Relaxed point defects in Sr6ZrO8 (Fm-3m)

Each is one defect in a periodic cell, named by the atoms that it adds and removes. Nearby atoms may have rearranged, and its site needn't be the most stable one. Unless it was free, the lattice is the bulk crystal's, which may come from another functional.

Zr in place of one O atom (O31Sr24Zr5, charge +6), loosely relaxed in r2SCAN:
60
Lattice="0 10.1444 0 -10.1444 0 0 0 0 10.1444" pbc="T T T"
O -2.596 0.036 0.013
Zr -4.653 0.149 0.009
Sr -7.711 7.398 0
Sr -2.529 7.407 0.002
O -5.048 2.445 0.06
O -5.184 8.41 0.146
O -5.11 5.073 1.992
O -10.134 10.118 1.977
O -7.604 2.475 2.48
O -2.543 2.516 2.507
Sr -5.09 7.523 2.526
O -7.616 7.625 2.491
O -2.561 7.627 2.505
O -5.036 0.069 2.594
Sr -0.004 2.562 2.575
Sr -7.65 5.061 2.573
Sr -2.545 5.076 2.586
Sr -0.014 7.538 2.552
Sr -5.075 2.653 2.681
Sr -7.78 10.12 2.669
Sr -2.362 10.141 2.727
O -0.02 5.047 2.913
Zr -5.091 10.132 4.68
O -7.169 10.135 5.019
O -3.053 10.137 5.043
O -5.104 2.021 5.074
Sr -7.652 2.571 5.068
Sr -2.528 2.583 5.072
O -0.016 2.9 5.054
O -8.013 5.051 5.055
O -2.17 5.055 5.061
Zr -0.022 5.068 5.074
O -0.014 7.198 5.061
Sr -7.612 7.533 5.069
Sr -2.57 7.534 5.072
O -5.099 8.113 5.095
O -0.012 5.052 7.213
Sr -2.479 0.004 7.391
Sr -7.714 10.132 7.391
Sr -5.079 2.556 7.465
Sr -0.01 2.555 7.534
Sr -7.616 5.066 7.536
Sr -2.566 5.076 7.54
O -7.603 2.474 7.647
O -2.548 2.519 7.63
Sr -5.1 7.644 7.64
O -2.588 7.638 7.644
Sr -0.024 7.555 7.571
O -7.603 7.649 7.658
O -5.103 5.078 8.137
O -0.001 10.12 8.105
O -5.001 0.149 8.237
O 0 1.98 10.122
Sr -7.821 2.671 10.136
Sr -2.315 2.746 10.142
Zr -5.097 4.622 10.136
O -7.153 5.005 10.132
O -3.079 5.04 10.138
O -0.052 8.084 10.126
Zr -0.426 10.102 10.112

Zr in place of one O atom (O31Sr24Zr5, charge -2), loosely relaxed in r2SCAN:
60
Lattice="0 10.1444 0 -10.1444 0 0 0 0 10.1444" pbc="T T T"
O -10.14 2.101 0.002
Sr -2.614 2.534 0
O -5.088 2.888 -0.001
O -7.235 5.071 0
O -2.95 5.076 -0.001
Sr -7.614 7.571 0.001
Sr -2.624 7.621 0.002
O -0.014 8.032 -0.001
Zr -0.217 10.143 0.002
O -0.013 0.001 2.114
O -5.094 5.072 2.14
Sr -5.089 2.494 2.491
Sr -0.016 2.532 2.532
Sr -7.609 5.068 2.546
Sr -2.568 5.071 2.53
Sr -0.015 7.617 2.528
Sr -5.087 7.654 2.489
Sr -2.624 10.141 2.522
O -7.657 2.563 2.563
O -2.523 2.561 2.563
O -7.655 7.574 2.568
O -2.523 7.58 2.565
Sr -7.616 10.141 2.577
O -5.104 0.002 2.893
O -0.015 5.074 2.93
O -7.232 0.001 5.076
Zr -5.082 0.001 5.071
O -2.952 0.001 5.068
O -5.089 2.14 5.071
Sr -7.604 2.549 5.069
Sr -2.563 2.531 5.071
O -0.012 2.932 5.075
O -8.015 5.073 5.071
O -2.157 5.073 5.072
Zr -0.023 5.072 5.072
O -0.014 7.213 5.072
Sr -7.609 7.598 5.074
Sr -2.567 7.614 5.072
O -5.094 8.006 5.073
O -0.012 5.07 7.214
O -5.088 0 7.252
Sr -7.605 0.001 7.581
Sr -2.614 -0.001 7.61
Sr -0.023 2.529 7.615
O -7.663 2.567 7.575
O -2.526 2.563 7.58
Sr -7.603 5.073 7.596
Sr -2.563 5.072 7.614
O -7.657 7.579 7.579
O -2.524 7.581 7.582
Sr -0.017 7.613 7.613
Sr -5.095 2.492 7.653
Sr -5.09 7.652 7.652
O -5.089 5.073 8.001
O -10.141 10.142 8.044
Zr -5.027 0.007 10.137
O -2.273 0.005 10.138
Sr -7.602 2.566 10.14
Zr -5.082 5.073 10.142
O -5.104 7.256 10.142

Zr in place of one O atom (O31Sr24Zr5, charge -4), loosely relaxed in r2SCAN:
60
Lattice="0 10.1444 0 -10.1444 0 0 0 0 10.1444" pbc="T T T"
Sr -2.634 2.491 0.005
O -5.098 3.011 0.008
Zr -5.087 5.088 0.001
O -5.095 7.194 0.017
Sr -2.61 7.641 0.004
Zr -5 10.116 0.024
O -2.208 10.111 0.034
O -0.028 0.003 2.156
O -5.093 5.079 2.159
Sr -7.603 0.004 2.508
Sr -5.092 2.476 2.467
Sr -0.02 2.514 2.52
Sr -7.605 5.076 2.521
Sr -2.576 5.069 2.519
Sr -0.021 7.628 2.516
Sr -5.092 7.651 2.491
Sr -2.609 10.139 2.502
O -7.666 2.578 2.569
O -2.52 2.571 2.576
O -7.668 7.574 2.572
O -2.52 7.566 2.579
O -0.017 5.071 2.934
O -5.095 10.126 2.951
O -7.251 0.002 5.054
O -2.942 0.002 5.069
O -5.092 2.148 5.054
Sr -7.599 2.527 5.068
Sr -2.583 2.518 5.073
O -0.019 2.932 5.074
O -8.019 5.074 5.07
O -2.15 5.07 5.074
Zr -0.018 5.072 5.072
O -0.016 7.209 5.073
Sr -7.605 7.622 5.07
Sr -2.576 7.625 5.075
O -5.093 7.986 5.065
Zr -5.087 10.143 5.054
O -5.099 10.135 7.13
O -0.018 5.069 7.214
Sr -7.588 0.004 7.623
Sr -0.018 2.522 7.622
O -7.663 2.574 7.57
O -2.514 2.57 7.573
Sr -7.599 5.077 7.617
Sr -2.583 5.071 7.626
O -7.665 7.577 7.567
O -2.519 7.57 7.571
Sr -0.02 7.623 7.63
Sr -5.089 2.473 7.673
Sr -5.091 7.676 7.67
Sr -2.634 10.139 7.656
O -0.034 0.005 8.017
O -5.092 5.09 7.994
Zr -0.143 0.009 10.134
O -0.034 2.126 10.138
Sr -7.588 2.523 10.141
O -7.253 5.089 10.142
O -2.941 5.076 10.141
Sr -7.604 7.632 10.142
O -0.029 7.989 10.14

Zr in place of one O atom (O31Sr24Zr5, charge +3, atomic moments summing to 0.6 μB), relaxed in r2SCAN:
60
Lattice="0 10.1444 0 -10.1444 0 0 0 0 10.1444" pbc="T T T"
Sr -7.676 7.514 0.005
O -5.039 8.112 0.135
O -5.093 5.054 2.053
O -0.024 10.129 2.064
O -7.642 2.539 2.539
O -2.563 2.519 2.52
Sr -0.027 2.549 2.547
Sr -2.525 5.056 2.547
O -7.621 7.601 2.54
O -2.557 7.592 2.532
Sr -5.106 2.594 2.59
Sr -7.66 5.067 2.555
Sr -5.09 7.49 2.579
Sr -0.016 7.576 2.551
Sr -7.758 10.141 2.616
Sr -2.486 10.125 2.55
O -5.112 10.132 2.711
O -0.021 5.063 2.919
Zr -5.09 10.132 4.752
O -5.093 2.053 5.052
Sr -2.525 2.547 5.056
Sr -7.658 2.556 5.067
O -0.02 2.92 5.062
O -8.016 5.066 5.064
O -2.165 5.064 5.065
Zr -0.022 5.068 5.068
O -0.015 7.209 5.068
Sr -7.636 7.576 5.078
Sr -2.537 7.583 5.071
O -5.089 8.083 5.111
O -7.152 10.139 5.073
O -3.028 10.139 5.051
O -0.015 5.068 7.209
Sr -7.676 0.005 7.513
Sr -5.089 2.575 7.495
Sr -2.505 10.142 7.522
O -7.619 2.539 7.6
O -2.556 2.532 7.592
Sr -0.015 2.551 7.576
Sr -7.635 5.079 7.576
Sr -2.538 5.071 7.582
O -7.603 7.615 7.614
Sr -5.084 7.61 7.609
O -2.564 7.611 7.611
Sr -0.007 7.583 7.583
O -10.128 10.134 8.026
O -5.036 0.133 8.124
O -5.089 5.111 8.08
O -0.022 2.065 10.128
Sr -7.754 2.615 10.139
Sr -2.489 2.552 10.125
O -5.112 2.723 10.133
Zr -5.09 4.76 10.131
O -7.155 5.076 10.138
O -3.027 5.052 10.139
Sr -2.503 7.521 10.141
O -10.129 8.029 10.134
Zr -5.165 10.102 10.112
O -2.232 10.096 10.096
Zr -0.211 10.112 10.111

Zr in place of one O atom (O31Sr24Zr5, charge +1, atomic moments summing to 1.7 μB), loosely relaxed in r2SCAN:
60
Lattice="0 10.1444 0 -10.1444 0 0 0 0 10.1444" pbc="T T T"
Sr -7.685 2.591 0.002
Sr -7.637 7.554 0.013
O -5.043 7.874 0.021
O -5.093 5.067 2.07
O -0.029 10.133 2.085
Sr -5.117 2.497 2.486
O -2.548 2.54 2.538
Sr -0.03 2.54 2.54
Sr -2.558 5.055 2.545
Sr -5.106 7.539 2.537
O -2.556 7.589 2.536
Sr -0.02 7.59 2.548
Sr -2.548 10.137 2.516
Sr -7.697 0.001 2.587
O -7.665 2.56 2.56
Sr -7.635 5.066 2.554
O -7.643 7.583 2.566
O -0.026 5.066 2.924
O -5.109 10.042 2.861
Zr -5.09 10.115 4.857
O -5.092 2.066 5.065
Sr -7.633 2.549 5.065
Sr -2.556 2.544 5.053
O -0.025 2.923 5.067
O -8.022 5.07 5.073
O -2.167 5.067 5.068
Zr -0.023 5.066 5.067
O -0.019 7.209 5.072
Sr -7.632 7.591 5.084
Sr -2.544 7.589 5.069
O -5.086 8.039 5.123
O -7.173 10.137 5.105
O -3 10.134 5.076
O -0.017 5.07 7.211
Sr -5.1 2.542 7.546
Sr -7.63 0.012 7.564
O -2.554 2.537 7.588
Sr -0.016 2.546 7.591
O -7.634 2.559 7.587
Sr -7.63 5.084 7.59
Sr -2.542 5.073 7.589
O -7.623 7.611 7.609
Sr -5.081 7.626 7.622
O -2.534 7.602 7.598
Sr -0.003 7.597 7.597
Sr -2.528 10.14 7.556
O -5.033 0.029 7.945
O -5.085 5.13 8.029
O -10.126 10.139 8.022
O -5.101 2.898 10.04
O -0.023 2.087 10.133
Sr -2.549 2.528 10.135
Zr -5.089 4.893 10.113
O -7.18 5.102 10.138
O -2.994 5.083 10.134
Sr -2.526 7.558 10.138
O -10.131 8.026 10.14
Zr -5.195 10.094 10.139
O -2.212 10.095 10.084
Zr -0.174 10.122 10.12

Zr in place of one O atom (O31Sr24Zr5, charge +5, atomic moments summing to 0.3 μB), loosely relaxed in r2SCAN:
60
Lattice="0 10.1444 0 -10.1444 0 0 0 0 10.1444" pbc="T T T"
Zr -4.786 0.017 0.018
O -2.617 0.041 0.042
O -5.023 2.585 0.035
Sr -2.508 7.428 0.008
Sr -7.689 7.481 0.005
O -5.03 8.231 0.096
O -5.101 5.065 2.018
O -0.016 10.13 2
O -7.612 2.512 2.513
O -2.543 2.522 2.522
Sr -5.086 7.492 2.543
O -7.613 7.621 2.506
O -2.556 7.615 2.526
O -5.022 0.036 2.585
Sr -5.079 2.648 2.646
Sr -0.004 2.569 2.568
Sr -7.655 5.065 2.559
Sr -2.533 5.072 2.575
Sr -0.015 7.554 2.552
Sr -7.76 10.138 2.589
Sr -2.385 10.14 2.708
O -0.021 5.061 2.914
Zr -5.098 10.131 4.68
O -7.159 10.134 5.025
O -5.1 2.023 5.063
Sr -7.653 2.563 5.066
Sr -2.533 2.575 5.073
O -0.021 2.915 5.06
O -8.016 5.06 5.058
O -2.168 5.06 5.06
Zr -0.015 5.072 5.072
O -0.014 7.21 5.062
Sr -2.554 7.548 5.078
Sr -7.624 7.556 5.071
O -5.095 8.102 5.072
O -3.057 10.135 5.056
O -0.015 5.063 7.21
Sr -2.507 0.006 7.428
Sr -7.691 0.002 7.475
Sr -5.086 2.543 7.49
Sr -2.555 5.077 7.547
O -7.614 2.503 7.622
O -2.556 2.525 7.617
Sr -0.016 2.554 7.553
Sr -7.624 5.07 7.555
O -7.608 7.645 7.648
Sr -5.096 7.603 7.601
O -2.583 7.632 7.634
Sr -0.027 7.573 7.574
O -5.096 5.073 8.102
O -0.041 10.131 8.089
O -5.026 0.096 8.231
O -0.015 2.003 10.129
Sr -7.757 2.589 10.14
Sr -2.384 2.708 10.141
Zr -5.1 4.679 10.13
O -7.161 5.028 10.131
O -3.059 5.055 10.134
O -0.041 8.089 10.131
Zr -0.404 10.118 10.117

Zr in place of one O atom (O31Sr24Zr5, charge -1, atomic moments summing to 0.7 μB), loosely relaxed in r2SCAN:
60
Lattice="0 10.1444 0 -10.1444 0 0 0 0 10.1444" pbc="T T T"
Zr -0.209 0.01 0.001
O -2.245 0.073 0
O -5.051 2.885 0.004
O -7.233 5.032 0
Zr -5.085 5.067 -0.001
O -2.954 5.093 0
Sr -7.651 7.497 0.004
Sr -2.637 7.636 0.007
O -0.025 8.049 0.003
O -5.091 5.065 2.135
O -0.008 10.139 2.104
Sr -5.1 2.524 2.523
O -2.542 2.546 2.536
Sr -0.027 2.531 2.535
Sr -2.563 5.073 2.54
Sr -5.095 7.634 2.503
Sr -0.026 7.599 2.537
O -7.662 2.561 2.568
Sr -7.609 5.077 2.553
O -7.66 7.593 2.551
O -2.525 7.578 2.573
Sr -7.62 10.143 2.596
Sr -2.594 10.129 2.551
O -5.091 0.018 2.907
O -0.014 5.064 2.93
Zr -5.082 0.002 5.071
O -2.951 0.007 5.072
O -5.082 2.137 5.07
Sr -7.607 2.549 5.079
Sr -2.561 2.541 5.069
O -0.013 2.927 5.068
O -8.022 5.067 5.07
O -2.156 5.071 5.073
Zr -0.022 5.069 5.072
O -0.017 7.209 5.076
Sr -7.611 7.586 5.07
Sr -2.569 7.602 5.072
O -5.099 8.015 5.071
O -7.224 10.136 5.069
O -5.087 0.012 7.233
O -0.016 5.071 7.214
Sr -7.616 0.006 7.546
Sr -2.595 0 7.596
Sr -5.097 2.52 7.623
Sr -0.018 2.538 7.599
O -7.659 2.561 7.578
O -2.534 2.556 7.597
Sr -7.611 5.069 7.589
Sr -2.565 5.078 7.605
O -7.656 7.593 7.598
Sr -5.092 7.63 7.636
O -2.526 7.586 7.577
Sr -0.024 7.604 7.612
O -0.003 0 8.045
O -5.092 5.064 8.008
Zr -5.033 0.009 10.142
O -10.121 2.112 10.141
Sr -7.59 2.552 10.14
Sr -2.548 2.599 10.137
O -5.149 7.202 10.142

Zr in place of one O atom (O31Sr24Zr5, charge -3, atomic moments summing to 0.4 μB), loosely relaxed in r2SCAN:
60
Lattice="0 10.1444 0 -10.1444 0 0 0 0 10.1444" pbc="T T T"
Zr -0.162 0 0
Sr -2.629 2.517 0.008
O -5.099 3.013 0.015
Zr -5.089 5.098 -0.001
Sr -7.604 7.596 0.004
Sr -2.617 7.63 0.005
O -2.181 10.124 0.021
Zr -5.007 10.094 0.052
O -0.012 0.003 2.133
O -5.096 5.083 2.152
Sr -5.094 2.496 2.477
Sr -0.026 2.527 2.531
Sr -7.605 5.071 2.54
Sr -2.573 5.069 2.524
Sr -5.092 7.647 2.496
Sr -0.026 7.619 2.526
Sr -7.604 10.14 2.546
Sr -2.616 10.138 2.514
O -7.67 2.574 2.569
O -2.521 2.569 2.573
O -7.673 7.567 2.577
O -2.516 7.567 2.577
O -5.112 0.001 2.928
O -0.017 5.072 2.935
Zr -5.09 0.001 5.045
O -7.25 0.001 5.059
O -2.944 0.003 5.059
O -5.092 2.152 5.06
Sr -7.596 2.543 5.071
Sr -2.573 2.527 5.074
O -0.014 2.93 5.076
O -8.031 5.072 5.073
O -2.159 5.072 5.073
Zr -0.026 5.07 5.074
O -0.016 7.208 5.073
Sr -7.605 7.604 5.072
Sr -2.572 7.621 5.073
O -5.095 7.992 5.06
O -5.099 10.129 7.127
O -0.014 5.068 7.215
Sr -7.579 0.002 7.597
Sr -0.033 2.529 7.616
O -7.675 2.568 7.575
O -2.523 2.562 7.579
Sr -7.596 5.073 7.602
Sr -2.573 5.068 7.619
O -7.67 7.575 7.568
O -2.521 7.57 7.573
Sr -0.025 7.614 7.619
Sr -2.629 10.134 7.629
Sr -5.095 2.473 7.672
Sr -5.094 7.666 7.65
O -0.002 0.002 8.035
O -5.092 5.083 7.992
O -0.001 2.11 10.143
Sr -7.579 2.549 10.142
O -7.252 5.084 10.143
O -2.944 5.085 10.142
O -5.112 7.216 10.143
O -0.012 8.014 10.142

Zr in place of one Sr atom (O32Sr23Zr5, charge +2), relaxed in r2SCAN:
60
Lattice="0 10.1444 0 -10.1444 0 0 0 0 10.1444" pbc="T T T"
Zr 0 0.04 0.039
O -8.033 0.051 0.047
O -2.112 0.051 0.048
O -5.072 2.922 0.042
O -5.072 7.217 0.004
O 0 8.104 0.08
O 0 2.302 0.33
O -5.07 5.027 2.148
O 0 0.348 2.289
O -7.975 2.537 2.531
Sr -5.075 2.534 2.536
O -2.172 2.538 2.53
Zr -0.003 2.541 2.531
Sr -7.605 5.077 2.5
Sr -2.535 5.078 2.501
O -7.645 7.608 2.531
Sr -5.073 7.608 2.531
O -2.501 7.609 2.531
Sr -0.001 7.587 2.525
Sr -7.615 10.138 2.566
Sr -2.528 10.139 2.568
O -10.143 4.734 2.761
O -5.072 0.042 2.915
O -10.143 2.774 4.715
O -5.071 2.152 5.026
O -8.035 5.022 5.016
O -2.113 5.02 5.017
Zr -0.003 5.027 5.025
O 0.001 7.107 4.98
Sr -7.617 2.501 5.076
Sr -2.525 2.499 5.074
Sr -7.587 7.587 5.068
Sr -2.555 7.586 5.068
O -5.071 8 5.056
O -7.211 10.13 5.083
Zr -5.073 10.137 5.076
O -2.935 10.128 5.083
O 0.001 4.989 7.104
O -5.072 0.012 7.214
Sr -7.589 0 7.628
O -7.645 2.537 7.605
Sr -5.073 2.538 7.604
O -2.501 2.536 7.604
Sr -0.001 2.546 7.634
Sr -7.584 5.072 7.579
Sr -2.559 5.072 7.58
O -7.639 7.607 7.603
Sr -5.072 7.612 7.602
O -2.506 7.607 7.603
Sr 0 7.611 7.606
Sr -2.556 10.143 7.628
O -5.072 5.064 7.994
O -0.001 0.09 8.103
Sr -7.607 2.568 10.136
Sr -2.536 2.569 10.135
O -7.211 5.088 10.124
Zr -5.074 5.081 10.131
O -2.935 5.088 10.125
Sr -7.585 7.634 10.14
Sr -2.558 7.633 10.139

Zr in place of one Sr atom (O32Sr23Zr5, charge +1, atomic moments summing to 0.7 μB), loosely relaxed in r2SCAN:
60
Lattice="0 10.1444 0 -10.1444 0 0 0 0 10.1444" pbc="T T T"
O -8.019 0.035 0.038
O -2.129 0.041 0.032
Zr -0.003 0.039 0.036
Sr -7.623 2.573 0.013
Sr -2.509 2.58 0.024
O -5.067 2.931 0.021
O -5.069 7.226 0
O -10.141 8.08 0.07
O -10.135 2.249 0.272
O -5.067 5.044 2.138
O -0.008 0.282 2.236
O -7.806 2.549 2.521
Sr -5.073 2.534 2.532
O -2.341 2.526 2.546
Zr -0.001 2.536 2.53
Sr -7.627 5.058 2.495
Sr -2.506 5.051 2.485
O -7.643 7.614 2.529
Sr -5.074 7.605 2.533
O -2.504 7.609 2.532
Sr -0.002 7.593 2.532
Sr -7.641 0.026 2.581
Sr -2.513 0.019 2.57
O -10.135 4.805 2.818
O -5.076 0.024 2.925
O -0.009 2.826 4.77
O -5.077 2.144 5.041
Sr -7.641 2.49 5.047
O -8.018 5.031 5.033
O -2.128 5.034 5.025
Zr -0.002 5.031 5.022
O 0.001 7.136 5
Sr -2.514 2.496 5.057
Sr -7.588 7.582 5.061
Sr -2.554 7.579 5.062
O -5.071 7.994 5.065
O -7.217 10.119 5.096
Zr -5.075 10.14 5.075
O -2.936 10.119 5.091
O -10.141 5.003 7.128
O -5.072 0.004 7.222
Sr -7.59 0.002 7.631
Sr -2.555 0.003 7.631
O -7.643 2.535 7.602
Sr -5.073 2.536 7.602
O -2.503 2.536 7.611
Sr -0.001 2.544 7.62
Sr -7.584 5.064 7.577
Sr -2.553 5.07 7.574
O -7.639 7.605 7.603
Sr -5.073 7.609 7.605
O -2.511 7.609 7.601
Sr -0.005 7.611 7.608
O -5.069 5.068 7.986
O 0 0.077 8.076
O -7.212 5.095 10.117
Zr -5.074 5.081 10.135
O -2.932 5.097 10.111
Sr -7.585 7.635 10.143
Sr -2.553 7.635 10.141

One interstitial Sr atom (O64Sr49Zr8, charge +2), relaxed in r2SCAN:
121
Lattice="-10.1444 0 10.1444 0 10.1444 10.1444 -10.1444 10.1444 0" pbc="T T T"
Sr -2.523 2.532 0.008
Zr -5.067 5.077 0.019
Sr -7.612 7.621 0.008
O -5.067 5.077 2.105
O -10.139 10.149 2.147
Sr -2.523 0.01 2.531
O -2.537 2.551 2.549
Sr -10.135 7.621 2.531
O -7.593 7.607 2.55
Zr -5.067 0.019 5.076
O -5.066 2.105 5.078
Zr -10.125 5.077 5.077
O -8.039 5.078 5.077
O -2.098 5.077 5.077
Zr -0.024 5.077 5.076
O -10.151 7.201 5.076
Sr -7.621 7.626 5.078
Sr -12.618 7.671 5.08
O -5.067 8.047 5.077
O -13.088 10.138 5.077
Zr -5.067 10.12 5.077
O -7.188 10.162 5.077
Sr -7.649 12.639 5.076
Sr -12.663 12.668 5.078
O -10.126 13.101 5.077
O -10.151 5.077 7.2
O -15.211 10.137 7.199
O -5.067 10.159 7.199
O -10.128 15.221 7.197
Sr -7.612 0.009 7.621
Sr -10.135 2.532 7.621
O -7.594 2.55 7.606
Sr -7.62 5.078 7.625
O -12.66 7.628 7.627
Sr -10.133 7.622 7.622
O -7.593 7.608 7.607
Sr -5.064 7.628 7.628
O -2.534 7.609 7.608
Sr -7.613 10.149 7.622
Sr -12.667 10.155 7.622
Sr -15.21 12.669 7.625
O -12.682 12.697 7.607
Sr -10.14 12.676 7.622
O -7.614 12.674 7.626
Sr -12.661 15.224 7.629
Sr -12.617 5.081 7.672
Sr -15.207 7.671 7.67
Sr -5.067 12.629 7.667
Sr -7.658 15.221 7.665
O -5.067 5.077 8.047
O -10.14 10.149 8.008
O -10.139 2.147 10.149
O -13.088 5.077 10.139
Zr -5.068 5.078 10.121
O -15.211 7.199 10.136
Sr -7.613 7.622 10.148
O -10.14 8.009 10.149
O -18.14 10.149 10.149
O -12.281 10.149 10.149
O -7.997 10.149 10.149
O -2.135 10.149 10.148
Zr -20.282 10.15 10.15
O -10.14 12.292 10.149
Sr -17.756 12.677 10.148
Sr -12.668 12.677 10.149
O -5.067 13.099 10.137
O -7.188 15.221 10.135
Sr -12.666 17.767 10.15
O -10.139 18.152 10.148
O -7.188 5.077 10.162
O -5.067 7.2 10.158
Sr -12.667 7.622 10.154
Zr -10.139 10.151 10.151
Sr -7.612 12.677 10.152
O -15.212 13.102 10.164
O -13.091 15.223 10.16
O -10.14 10.149 12.292
Sr -7.651 5.076 12.637
Sr -5.066 7.668 12.628
Sr -15.213 12.639 12.639
O -15.207 15.225 12.553
Sr -12.622 15.223 12.63
Sr -12.663 5.079 12.668
Sr -15.21 7.625 12.668
O -12.681 7.609 12.696
Sr -10.139 7.622 12.676
O -7.613 7.626 12.674
Sr -17.756 10.148 12.677
Sr -12.668 10.15 12.676
Sr -7.612 10.153 12.677
Sr -20.285 12.677 12.677
O -17.761 12.674 12.673
O -12.663 12.676 12.675
Sr -10.137 12.678 12.677
O -7.596 12.694 12.694
Sr -5.067 12.673 12.673
Sr -7.616 15.222 12.673
O -12.662 17.772 12.677
O -10.127 5.077 13.1
O -5.068 10.137 13.099
O -15.212 10.164 13.102
O -10.153 15.222 13.1
O -10.129 7.198 15.221
Sr -12.661 7.628 15.223
Sr -7.66 7.667 15.221
O -7.188 10.135 15.22
O -13.091 10.16 15.222
O -15.206 12.556 15.224
Sr -12.622 12.629 15.222
Sr -7.615 12.673 15.221
O -10.153 13.101 15.222
O -17.877 15.227 15.226
Sr -15.216 15.216 15.216
O -12.52 15.222 15.222
O -15.211 17.914 15.223
Sr -12.666 10.151 17.767
O -12.663 12.679 17.771
Sr -20.282 17.767 17.766
O -17.754 17.77 17.769
O -15.211 15.224 17.913
O -10.14 10.149 18.152
